Relaxed structures: ZnIrF6

In ZnIrF6, one Ir atom in 4 was replaced by Fe, Nb or Sb. All runs used one cell of 32 atoms, in which the atoms and the lattice relaxed.

Fe substituting for Ir in ZnIrF6 (R-3), 1 in 4, spin-polarized, relaxed in r2SCAN:
{"group": "R-3", "cell": {"a": 10.036, "c": 13.771}, "sites": [["F", "18f", 0.0033, 0.3503, 0.4166], ["F", "18f", 0.0086, 0.8288, 0.7534], ["F", "18f", 0.0109, 0.1699, 0.915], ["F", "18f", 0.0286, 0.8581, 0.4181], ["Fe", "3b", 0, 0, 0.5], ["Ir", "9d", 0, 0.5, 0.5], ["Zn", "3a", 0, 0, 0], ["Zn", "9e", 0, 0.5, 0]]}

Fe substituting for Ir in ZnIrF6 (R-3), 1 in 4, spin-polarized, relaxed in PBEsol:
{"group": "R-3", "cell": {"a": 10.169, "c": 13.7}, "sites": [["F", "18f", 0.0054, 0.3523, 0.4165], ["F", "18f", 0.0087, 0.8258, 0.7535], ["F", "18f", 0.0156, 0.1712, 0.9149], ["F", "18f", 0.033, 0.8627, 0.4179], ["Fe", "3b", 0, 0, 0.5], ["Ir", "9d", 0, 0.5, 0.5], ["Zn", "3a", 0, 0, 0], ["Zn", "9e", 0, 0.5, 0]]}

Nb substituting for Ir in ZnIrF6 (R-3), 1 in 4, spin-polarized, relaxed in r2SCAN:
{"group": "R-3", "cell": {"a": 10.025, "c": 13.872}, "sites": [["F", "18f", 0.0042, 0.8479, 0.4202], ["F", "18f", 0.0054, 0.6815, 0.2473], ["F", "18f", 0.0063, 0.8235, 0.7479], ["F", "18f", 0.014, 0.1698, 0.9148], ["Ir", "9d", 0, 0.5, 0.5], ["Nb", "3b", 0, 0, 0.5], ["Zn", "3a", 0, 0, 0], ["Zn", "9e", 0, 0.5, 0]]}

Nb substituting for Ir in ZnIrF6 (R-3), 1 in 4, spin-polarized, relaxed in PBEsol:
{"group": "R-3", "cell": {"a": 10.131, "c": 13.813}, "sites": [["F", "18f", 0.0032, 0.6833, 0.2463], ["F", "18f", 0.0051, 0.82, 0.7474], ["F", "18f", 0.0072, 0.851, 0.4202], ["F", "18f", 0.0178, 0.1713, 0.9158], ["Ir", "9d", 0, 0.5, 0.5], ["Nb", "3b", 0, 0, 0.5], ["Zn", "3a", 0, 0, 0], ["Zn", "9e", 0, 0.5, 0]]}

Sb substituting for Ir in ZnIrF6 (R-3), 1 in 4, spin-polarized, relaxed in r2SCAN:
{"group": "R-3", "cell": {"a": 10.008, "c": 13.864}, "sites": [["F", "18f", 0.0002, 0.846, 0.4207], ["F", "18f", 0.0042, 0.681, 0.2487], ["F", "18f", 0.0048, 0.8226, 0.7487], ["F", "18f", 0.0133, 0.1697, 0.9147], ["Ir", "9d", 0, 0.5, 0.5], ["Sb", "3b", 0, 0, 0.5], ["Zn", "3a", 0, 0, 0], ["Zn", "9e", 0, 0.5, 0]]}

Sb substituting for Ir in ZnIrF6 (R-3), 1 in 4, spin-polarized, relaxed in PBEsol:
{"group": "R-3", "cell": {"a": 10.111, "c": 13.809}, "sites": [["F", "18f", 0.0011, 0.8466, 0.4201], ["F", "18f", 0.0017, 0.6826, 0.2477], ["F", "18f", 0.003, 0.8187, 0.7486], ["F", "18f", 0.017, 0.1713, 0.9157], ["Ir", "9d", 0, 0.5, 0.5], ["Sb", "3b", 0, 0, 0.5], ["Zn", "3a", 0, 0, 0], ["Zn", "9e", 0, 0.5, 0]]}
